Relaxed structures: I4/mmm HfH2(101) on I-42d AgAlTe2(101)

14 cells of HfH2(101) on 3 of AgAlTe2(101), with [13-1] along [1-3-1]; the film is strained by −0.3% and −2.7% in the plane and +1.9% along its normal. The learned potential PET-MAD placed the film on the substrate, for up to three pairs of terminations. DFT then relaxed up to 6 Å on each side of the interface, with the rest of the substrate held and the rest of the film rigid, and the same atoms of each slab alone.

The interface (24 Ag, 24 Al, 112 H, 56 Hf and 48 Te atoms), relaxed in r2SCAN+rVV10:
264
Lattice="9.5066 6.7986 0 -9.5066 6.7986 0 0 0 46.08" pbc="T T F"
Te -7.851 7.977 6.891
Te -1.513 7.977 6.891
Te 4.825 7.977 6.891
Te -4.704 5.383 7.849
Te 1.634 5.383 7.849
Te -1.535 12.182 7.849
Al -3.585 3.091 8.143
Al 2.753 3.091 8.143
Al -0.416 9.89 8.143
Al 0.004 0.51 8.767
Al -3.165 7.308 8.767
Al 3.173 7.308 8.767
Te -1.454 2.64 9.497
Te -4.623 9.439 9.497
Te 1.715 9.439 9.497
Ag -6.191 4.862 10.145
Ag 0.147 4.862 10.145
Ag 6.484 4.862 10.145
Te -8.073 6.777 10.917
Te -1.735 6.777 10.917
Te 4.602 6.777 10.917
Ag -6.358 8.859 11.596
Ag -0.02 8.859 11.596
Ag 6.318 8.859 11.596
Te -4.753 4.203 12.439
Te 1.584 4.203 12.439
Te -1.584 11.002 12.439
Al -3.169 6.212 13.026
Al 3.169 6.212 13.026
Al 0 13.011 13.026
Te -1.456 1.482 13.727
Te -4.625 8.281 13.727
Te 1.713 8.281 13.727
Al 0 3.551 14.428
Al -3.169 10.35 14.428
Al 3.169 10.35 14.428
Te -1.584 5.56 15.015
Te 4.753 5.56 15.015
Te 1.584 12.359 15.015
Ag -6.338 7.689 15.829
Ag 0 7.689 15.829
Ag 6.338 7.689 15.829
Te 1.456 2.959 16.53
Te -1.713 9.758 16.53
Te 4.625 9.758 16.53
Ag -3.169 5.028 17.231
Ag 3.169 5.028 17.231
Ag 0 11.827 17.231
Te -4.753 7.157 18.046
Te 1.584 7.157 18.046
Te 7.922 7.157 18.046
Al 0 2.368 18.633
Al -3.169 9.166 18.633
Al 3.169 9.166 18.633
Te -1.456 4.436 19.334
Te 4.882 4.436 19.334
Te 1.713 11.235 19.334
Al -6.338 6.505 20.035
Al 0 6.505 20.035
Al 6.338 6.505 20.035
Te 1.584 1.716 20.622
Te -1.584 8.514 20.622
Te 4.753 8.514 20.622
Ag -3.169 3.845 21.437
Ag 3.169 3.845 21.437
Ag 0 10.643 21.437
Te -4.882 5.913 22.137
Te 1.456 5.913 22.137
Te 7.794 5.913 22.137
Ag 0 1.184 22.838
Ag -3.169 7.982 22.838
Ag 3.169 7.982 22.838
Te -1.554 3.318 23.579
Te -4.711 10.132 23.59
Te 1.624 10.103 23.629
Al -6.318 5.35 24.286
Al 0.031 5.294 24.258
Al 6.394 5.312 24.262
Te -1.608 7.263 24.948
Te 4.853 7.35 25.024
Te -7.795 7.38 25.106
Al -3.21 2.714 25.494
Al -0.049 9.305 25.494
Al 3.19 2.711 25.579
Te 1.785 4.831 26.129
Te -1.313 11.523 26.097
Te -4.719 4.732 26.296
Te -1.668 2.094 27.543
Te 1.15 8.142 27.542
Te -4.561 9.696 27.564
Ag 0.46 13.235 27.607
Ag -0.486 4.838 27.739
Ag 6.123 5.907 27.661
Ag -2.486 7.249 27.662
Ag 4.162 8.305 27.703
Ag 2.398 10.833 27.736
H -7.596 7.682 29.203
H -3.633 2.876 29.427
H 3.089 3.786 29.407
H -5.555 5.272 29.375
H -2.307 5.624 29.436
H 1.26 6.151 29.416
H 4.469 6.617 29.354
H -0.903 8.687 29.399
H -2.854 10.956 29.417
H 0.43 11.492 29.394
H -0.09 3.241 29.534
H 7.97 7.093 29.525
H -4.33 8.009 29.584
H 2.557 9.13 29.714
Hf -0.66 6.763 29.939
Hf 6.118 7.742 29.909
Hf 0.092 1.375 30.019
Hf -1.978 3.82 30.039
Hf 4.764 4.797 29.992
Hf -7.43 5.825 30.043
Hf -2.693 9.119 30.05
Hf 0.715 9.711 30.047
Hf -1.343 12.064 30.023
Hf 1.389 4.368 30.136
Hf 2.774 7.265 30.121
Hf -6.108 8.723 30.055
Hf 4.122 10.225 30.122
Hf -4.027 6.25 30.191
H -1.783 1.944 30.773
H 1.606 2.463 30.799
H -3.764 4.384 30.848
H -0.453 4.93 30.822
H 2.998 5.389 30.817
H 6.328 5.871 30.767
H -5.874 6.857 30.807
H -2.412 7.297 30.837
H 0.896 7.811 30.785
H 4.371 8.321 30.821
H -4.513 9.754 30.792
H -1.126 10.207 30.802
H 2.28 10.779 30.843
H 0.251 13.125 30.802
H 6.146 7.598 32.036
H 0.024 1.278 32.071
H -1.997 3.709 32.101
H 1.386 4.198 32.133
H 4.79 4.683 32.067
H -7.455 5.666 32.088
H -0.649 6.638 32.058
H 2.763 7.118 32.13
H -6.083 8.569 32.103
H -2.688 9.058 32.089
H 0.704 9.543 32.106
H 4.107 10.034 32.125
H -1.333 11.973 32.065
H -4.03 6.144 32.172
Hf -1.791 1.848 32.818
Hf 1.605 2.334 32.837
Hf -0.431 4.778 32.837
Hf 2.982 5.261 32.843
Hf 6.359 5.744 32.803
Hf 0.93 7.681 32.829
Hf 4.343 8.167 32.84
Hf -4.506 9.624 32.838
Hf -1.112 10.131 32.83
Hf 0.237 13.022 32.828
Hf -3.81 4.286 32.865
Hf -5.866 6.714 32.851
Hf -2.444 7.216 32.855
Hf 2.28 10.598 32.853
H -0.209 2.884 33.542
H 4.564 6.288 33.546
H 7.937 6.768 33.538
H -7.681 7.253 33.546
H -0.867 8.245 33.547
H 5.921 9.194 33.55
H -2.924 10.665 33.541
H 3.189 3.371 33.551
H -5.632 4.829 33.559
H -2.231 5.326 33.553
H 1.164 5.803 33.551
H -4.273 7.745 33.557
H 2.519 8.71 33.551
H 0.472 11.148 33.552
H -1.771 1.622 34.878
H 1.624 2.108 34.878
H -3.808 4.05 34.878
H -0.413 4.536 34.878
H 2.982 5.021 34.878
H 6.377 5.507 34.878
H -5.846 6.478 34.878
H -2.45 6.964 34.878
H 0.945 7.45 34.878
H 4.34 7.935 34.878
H -4.487 9.392 34.878
H -1.092 9.878 34.878
H 2.303 10.363 34.878
H 0.266 12.791 34.878
Hf -0.188 2.665 35.584
Hf 3.207 3.151 35.584
Hf -5.62 4.608 35.584
Hf -2.225 5.093 35.584
Hf 1.17 5.579 35.584
Hf 4.566 6.064 35.584
Hf 7.961 6.55 35.584
Hf -7.657 7.036 35.584
Hf -4.262 7.521 35.584
Hf -0.867 8.007 35.584
Hf 2.528 8.492 35.584
Hf 5.924 8.978 35.584
Hf -2.904 10.435 35.584
Hf 0.491 10.921 35.584
H 0.045 0.792 36.35
H -1.992 3.22 36.35
H 1.403 3.706 36.35
H 4.798 4.191 36.35
H -4.03 5.648 36.35
H -0.634 6.134 36.35
H 2.761 6.62 36.35
H 6.156 7.105 36.35
H -6.067 8.076 36.35
H -2.671 8.562 36.35
H 0.724 9.048 36.35
H 4.119 9.533 36.35
H -1.313 11.476 36.35
H 2.082 11.961 36.35
H -0.161 2.457 37.657
H 3.234 2.943 37.657
H -5.594 4.4 37.657
H -2.198 4.885 37.657
H 1.197 5.371 37.657
H 4.592 5.856 37.657
H 7.987 6.342 37.657
H -7.631 6.828 37.657
H -4.236 7.313 37.657
H -0.84 7.799 37.657
H 2.555 8.285 37.657
H 5.95 8.77 37.657
H -2.877 10.227 37.657
H 0.518 10.713 37.657
Hf 0.07 0.567 38.382
Hf -1.967 2.995 38.382
Hf 1.428 3.48 38.382
Hf 4.824 3.966 38.382
Hf -4.004 5.423 38.382
Hf -0.609 5.908 38.382
Hf 2.786 6.394 38.382
Hf 6.182 6.88 38.382
Hf -6.041 7.851 38.382
Hf -2.646 8.336 38.382
Hf 0.749 8.822 38.382
Hf 4.144 9.308 38.382
Hf -1.288 11.25 38.382
Hf 2.107 11.736 38.382
H 1.657 1.634 39.214
H -3.776 3.577 39.214
H -0.38 4.062 39.214
H 3.015 4.548 39.214
H 6.41 5.034 39.214
H -5.813 6.005 39.214
H -2.418 6.49 39.214
H 0.978 6.976 39.214
H 4.373 7.462 39.214
H 7.768 7.947 39.214
H -4.455 8.918 39.214
H -1.06 9.404 39.214
H 2.336 9.89 39.214
H 0.299 12.318 39.214

The strained slab of I4/mmm HfH2(101) alone (112 H and 56 Hf atoms), relaxed in r2SCAN+rVV10:
168
Lattice="9.5066 6.7986 0 -9.5066 6.7986 0 0 0 23.04" pbc="T T F"
H -3.597 2.929 6.515
H -0.202 3.414 6.514
H 3.194 3.9 6.514
H -5.634 5.357 6.515
H -2.238 5.842 6.514
H 1.157 6.328 6.514
H 4.552 6.813 6.514
H 7.947 7.299 6.514
H -7.671 7.785 6.515
H -4.276 8.27 6.515
H -0.88 8.756 6.515
H 2.515 9.242 6.515
H -2.918 11.184 6.515
H 0.478 11.67 6.515
Hf 0.022 1.587 7.401
Hf -2.015 4.015 7.401
Hf 1.38 4.5 7.401
Hf 4.775 4.986 7.401
Hf -7.447 5.958 7.402
Hf -4.052 6.443 7.402
Hf -0.657 6.929 7.401
Hf 2.738 7.414 7.401
Hf 6.133 7.9 7.401
Hf -6.09 8.871 7.401
Hf -2.694 9.357 7.402
Hf 0.701 9.843 7.401
Hf 4.096 10.328 7.401
Hf -1.336 12.271 7.402
H -1.787 2.129 8.072
H 1.609 2.615 8.072
H -3.824 4.557 8.073
H -0.428 5.043 8.072
H 2.967 5.528 8.072
H 6.362 6.014 8.072
H -5.861 6.985 8.073
H -2.465 7.471 8.072
H 0.93 7.957 8.072
H 4.325 8.442 8.072
H -4.503 9.899 8.072
H -1.107 10.385 8.073
H 2.288 10.87 8.073
H 0.25 13.298 8.072
H 0.033 1.366 9.384
H -2.004 3.794 9.384
H 1.391 4.28 9.384
H 4.786 4.765 9.384
H -7.436 5.737 9.384
H -4.041 6.222 9.384
H -0.646 6.708 9.384
H 2.749 7.193 9.384
H 6.144 7.679 9.384
H -6.078 8.65 9.384
H -2.683 9.136 9.384
H 0.712 9.622 9.384
H 4.107 10.107 9.384
H -1.325 12.05 9.384
Hf -1.777 1.905 10.147
Hf 1.618 2.39 10.147
Hf -3.814 4.333 10.147
Hf -0.419 4.818 10.146
Hf 2.976 5.304 10.146
Hf 6.371 5.79 10.147
Hf -5.851 6.761 10.147
Hf -2.456 7.246 10.147
Hf 0.939 7.732 10.147
Hf 4.334 8.218 10.147
Hf -4.493 9.674 10.147
Hf -1.098 10.16 10.147
Hf 2.297 10.646 10.147
Hf 0.26 13.074 10.147
H -0.192 2.938 10.854
H 3.203 3.424 10.854
H -5.624 4.881 10.854
H -2.229 5.367 10.854
H 1.166 5.852 10.854
H 4.561 6.338 10.854
H 7.957 6.824 10.854
H -7.661 7.309 10.854
H -4.266 7.795 10.854
H -0.871 8.28 10.854
H 2.524 8.766 10.854
H 5.92 9.252 10.854
H -2.908 10.708 10.854
H 0.487 11.194 10.854
H -1.765 1.651 12.18
H 1.631 2.137 12.18
H -3.802 4.079 12.18
H -0.407 4.565 12.18
H 2.989 5.051 12.18
H 6.384 5.536 12.18
H -5.839 6.507 12.18
H -2.444 6.993 12.18
H 0.952 7.479 12.18
H 4.347 7.964 12.18
H -4.481 9.421 12.18
H -1.086 9.907 12.18
H 2.31 10.392 12.18
H 0.273 12.82 12.18
Hf -0.181 2.694 12.886
Hf 3.214 3.18 12.886
Hf -5.614 4.637 12.886
Hf -2.218 5.122 12.886
Hf 1.177 5.608 12.886
Hf 4.572 6.093 12.886
Hf 7.967 6.579 12.886
Hf -7.651 7.065 12.886
Hf -4.255 7.55 12.886
Hf -0.86 8.036 12.886
Hf 2.535 8.521 12.886
Hf 5.93 9.007 12.886
Hf -2.897 10.464 12.886
Hf 0.498 10.95 12.886
H 0.051 0.821 13.652
H -1.986 3.249 13.652
H 1.409 3.735 13.652
H 4.805 4.221 13.652
H -4.023 5.677 13.652
H -0.628 6.163 13.652
H 2.767 6.649 13.652
H 6.163 7.134 13.652
H -6.06 8.105 13.652
H -2.665 8.591 13.652
H 0.73 9.077 13.652
H 4.126 9.562 13.652
H -1.307 11.505 13.652
H 2.088 11.99 13.652
H -0.155 2.486 14.959
H 3.241 2.972 14.959
H -5.587 4.429 14.959
H -2.192 4.914 14.959
H 1.203 5.4 14.959
H 4.599 5.886 14.959
H 7.994 6.371 14.959
H -7.624 6.857 14.959
H -4.229 7.342 14.959
H -0.834 7.828 14.959
H 2.562 8.314 14.959
H 5.957 8.799 14.959
H -2.871 10.256 14.959
H 0.524 10.742 14.959
Hf 0.077 0.596 15.684
Hf -1.96 3.024 15.684
Hf 1.435 3.509 15.684
Hf 4.83 3.995 15.684
Hf -3.997 5.452 15.684
Hf -0.602 5.937 15.684
Hf 2.793 6.423 15.684
Hf 6.188 6.909 15.684
Hf -6.035 7.88 15.684
Hf -2.639 8.365 15.684
Hf 0.756 8.851 15.684
Hf 4.151 9.337 15.684
Hf -1.281 11.279 15.684
Hf 2.114 11.765 15.684
H 1.663 1.663 16.516
H -3.769 3.606 16.516
H -0.374 4.091 16.516
H 3.021 4.577 16.516
H 6.417 5.062 16.516
H -5.806 6.034 16.516
H -2.411 6.519 16.516
H 0.984 7.005 16.516
H 4.38 7.491 16.516
H 7.775 7.976 16.516
H -4.448 8.947 16.516
H -1.053 9.433 16.516
H 2.342 9.919 16.516
H 0.305 12.347 16.516

The interface (24 Ag, 24 Al, 112 H, 56 Hf and 48 Te atoms), relaxed in r2SCAN+rVV10:
264
Lattice="9.5066 6.7986 0 -9.5066 6.7986 0 0 0 46.08" pbc="T T F"
Te -2.223 3.923 6.792
Te 4.115 3.923 6.792
Te 0.946 10.721 6.792
Ag -0.236 2.425 7.609
Ag -3.405 9.223 7.609
Ag 2.933 9.223 7.609
Ag -6.717 5.281 8.262
Ag -0.379 5.281 8.262
Ag 5.958 5.281 8.262
Te -7.758 7.901 8.722
Te -1.42 7.901 8.722
Te 4.918 7.901 8.722
Al -3.079 3.264 9.139
Al 3.259 3.264 9.139
Al 0.09 10.063 9.139
Te -4.579 5.293 9.961
Te 1.759 5.293 9.961
Te -1.41 12.092 9.961
Al 0.016 0.611 10.64
Al -3.153 7.41 10.64
Al 3.185 7.41 10.64
Te -1.575 2.606 11.212
Te -4.743 9.405 11.212
Te 1.594 9.405 11.212
Ag -6.338 4.735 12.043
Ag 0 4.735 12.043
Ag 6.338 4.735 12.043
Te -8.051 6.804 12.744
Te -1.713 6.804 12.744
Te 4.625 6.804 12.744
Ag -6.338 8.873 13.445
Ag 0 8.873 13.445
Ag 6.338 8.873 13.445
Te -4.753 4.203 14.26
Te 1.584 4.203 14.26
Te -1.584 11.002 14.26
Al -3.169 6.212 14.847
Al 3.169 6.212 14.847
Al 0 13.011 14.847
Te -1.456 1.482 15.548
Te -4.625 8.281 15.548
Te 1.713 8.281 15.548
Al 0 3.551 16.249
Al -3.169 10.35 16.249
Al 3.169 10.35 16.249
Te -1.584 5.56 16.836
Te 4.753 5.56 16.836
Te 1.584 12.359 16.836
Ag -6.338 7.689 17.65
Ag 0 7.689 17.65
Ag 6.338 7.689 17.65
Te 1.456 2.959 18.351
Te -1.713 9.758 18.351
Te 4.625 9.758 18.351
Ag -3.169 5.028 19.052
Ag 3.169 5.028 19.052
Ag 0 11.827 19.052
Te -4.753 7.157 19.867
Te 1.584 7.157 19.867
Te 7.922 7.157 19.867
Al 0 2.368 20.454
Al -3.169 9.166 20.454
Al 3.169 9.166 20.454
Te -1.456 4.436 21.155
Te 4.882 4.436 21.155
Te 1.713 11.235 21.155
Al -6.338 6.505 21.856
Al 0 6.505 21.856
Al 6.338 6.505 21.856
Te 1.584 1.716 22.443
Te -1.584 8.514 22.443
Te 4.753 8.514 22.443
Ag -3.328 3.974 23.168
Ag 3.182 3.838 23.283
Ag 0.067 10.598 23.327
Te 1.47 5.928 23.947
Te 7.814 5.884 23.928
Te -4.96 6.056 23.999
Ag -0.152 1.318 24.586
Ag 3.417 7.776 24.77
Ag -2.96 7.906 24.776
Te -1.761 3.401 25.426
Te -4.696 9.964 25.439
Te 1.915 10.079 25.354
Al 6.331 5.216 26.001
Al -0.059 5.277 25.988
Al -6.579 5.591 26.068
Te -1.261 7.362 26.928
Te -8.09 7.602 26.897
Te 5.004 7.228 26.998
Al 0.592 9.183 27.45
Al -2.55 2.132 27.628
Al -6.08 9.208 27.573
Te -1.221 11.211 27.602
Te 1.994 4.983 27.671
Te -4.552 5.971 27.714
H -1.515 3.776 29.334
H -4.252 9.641 29.306
H -0.296 0.861 29.42
H 2.554 8.607 29.435
H 1.19 11.519 29.39
H -5.004 4.102 29.55
H 3.878 5.684 29.549
H 0.364 6.216 29.522
H -6.426 7.108 29.529
H -0.922 9.131 29.537
H 1.73 3.158 29.599
H -2.9 6.694 29.557
H 5.877 8.15 29.627
H 7.09 5.315 29.664
Hf 1.526 1.34 30.12
Hf 3.603 3.79 30.099
Hf -3.142 4.776 30.075
Hf 2.228 6.748 30.144
Hf -1.148 7.301 30.104
Hf -4.541 7.78 30.072
Hf -0.513 12.608 30.127
Hf -1.793 1.973 30.197
Hf 0.228 4.347 30.16
Hf -6.531 5.27 30.166
Hf 5.591 6.332 30.236
Hf 0.981 9.682 30.172
Hf -2.531 10.226 30.152
Hf 4.288 9.166 30.297
H 0.017 2.477 30.893
H -3.389 2.978 30.937
H 5.37 4.417 30.884
H 2.05 4.878 30.889
H -1.368 5.401 30.85
H -4.713 5.881 30.862
H -8.171 6.291 30.857
H 7.46 6.882 30.919
H 3.993 7.307 30.934
H 0.683 7.821 30.882
H -2.751 8.335 30.858
H -6.14 8.746 30.889
H 2.723 10.24 30.928
H -0.669 10.74 30.865
H -4.535 7.582 32.142
H 1.57 1.252 32.184
H 3.597 3.674 32.169
H 0.22 4.178 32.194
H -3.176 4.678 32.151
H -6.562 5.149 32.19
H 5.638 6.12 32.245
H 2.242 6.599 32.183
H -1.151 7.101 32.178
H 0.879 9.514 32.245
H -2.512 10.017 32.196
H -0.48 12.436 32.181
H -1.825 1.752 32.276
H 4.286 9.036 32.27
Hf 0.006 2.315 32.934
Hf 5.408 4.246 32.93
Hf 2.033 4.735 32.929
Hf -1.366 5.242 32.908
Hf -4.751 5.724 32.915
Hf -8.157 6.195 32.915
Hf 0.658 7.654 32.929
Hf -2.725 8.154 32.91
Hf -6.121 8.617 32.914
Hf -0.698 10.573 32.932
Hf -3.397 2.822 32.961
Hf 7.459 6.69 32.951
Hf 4.053 7.164 32.964
Hf 2.695 10.092 32.954
H -0.229 0.434 33.646
H 1.814 2.857 33.641
H -1.579 3.362 33.647
H 3.833 5.281 33.645
H 0.442 5.769 33.642
H -2.948 6.272 33.631
H -6.347 6.74 33.637
H -0.922 8.692 33.641
H -4.317 9.167 33.639
H -2.29 11.6 33.648
H -4.996 3.851 33.653
H 5.87 7.725 33.658
H 2.464 8.207 33.65
H 1.107 11.124 33.652
H -0.022 2.076 34.973
H -3.417 2.562 34.973
H 5.41 4.018 34.973
H 2.015 4.504 34.973
H -1.38 4.99 34.973
H -4.775 5.475 34.973
H -8.171 5.961 34.973
H 7.447 6.446 34.973
H 4.052 6.932 34.973
H 0.657 7.418 34.973
H -2.738 7.903 34.973
H -6.133 8.389 34.973
H 2.694 9.846 34.973
H -0.701 10.331 34.973
Hf -0.247 0.205 35.679
Hf 1.79 2.633 35.679
Hf -1.606 3.119 35.679
Hf -5.001 3.604 35.679
Hf 3.827 5.061 35.679
Hf 0.432 5.547 35.679
Hf -2.964 6.032 35.679
Hf -6.359 6.518 35.679
Hf 5.864 7.489 35.679
Hf 2.469 7.975 35.679
Hf -0.927 8.46 35.679
Hf -4.322 8.946 35.679
Hf 1.111 10.889 35.679
Hf -2.285 11.374 35.679
H 3.594 3.188 36.444
H 0.199 3.674 36.444
H -3.196 4.16 36.444
H 5.631 5.617 36.444
H 2.236 6.102 36.444
H -1.159 6.588 36.444
H -4.554 7.073 36.444
H -7.949 7.559 36.444
H 7.669 8.044 36.444
H 4.273 8.53 36.444
H 0.878 9.016 36.444
H -2.517 9.501 36.444
H 2.915 11.444 36.444
H -0.48 11.929 36.444
H 1.763 2.425 37.752
H -1.632 2.911 37.752
H 3.8 4.853 37.752
H 0.405 5.339 37.752
H -2.99 5.825 37.752
H -6.385 6.31 37.752
H 9.233 6.796 37.752
H 5.837 7.282 37.752
H 2.442 7.767 37.752
H -0.953 8.253 37.752
H -4.348 8.738 37.752
H 4.479 10.195 37.752
H 1.084 10.681 37.752
H -2.311 11.166 37.752
Hf 3.569 2.963 38.476
Hf 0.174 3.448 38.476
Hf -3.222 3.934 38.476
Hf 5.606 5.391 38.476
Hf 2.211 5.876 38.476
Hf -1.185 6.362 38.476
Hf -4.58 6.848 38.476
Hf -7.975 7.333 38.476
Hf 7.643 7.819 38.476
Hf 4.248 8.305 38.476
Hf 0.853 8.79 38.476
Hf -2.543 9.276 38.476
Hf 2.89 11.218 38.476
Hf -0.505 11.704 38.476
H -0.055 1.602 39.309
H 1.982 4.03 39.309
H -1.413 4.516 39.309
H -4.808 5.002 39.309
H 7.415 5.973 39.309
H 4.019 6.458 39.309
H 0.624 6.944 39.309
H -2.771 7.43 39.309
H -6.166 7.915 39.309
H 6.057 8.886 39.309
H 2.661 9.372 39.309
H -0.734 9.858 39.309
H -4.129 10.343 39.309
H 1.303 12.286 39.309
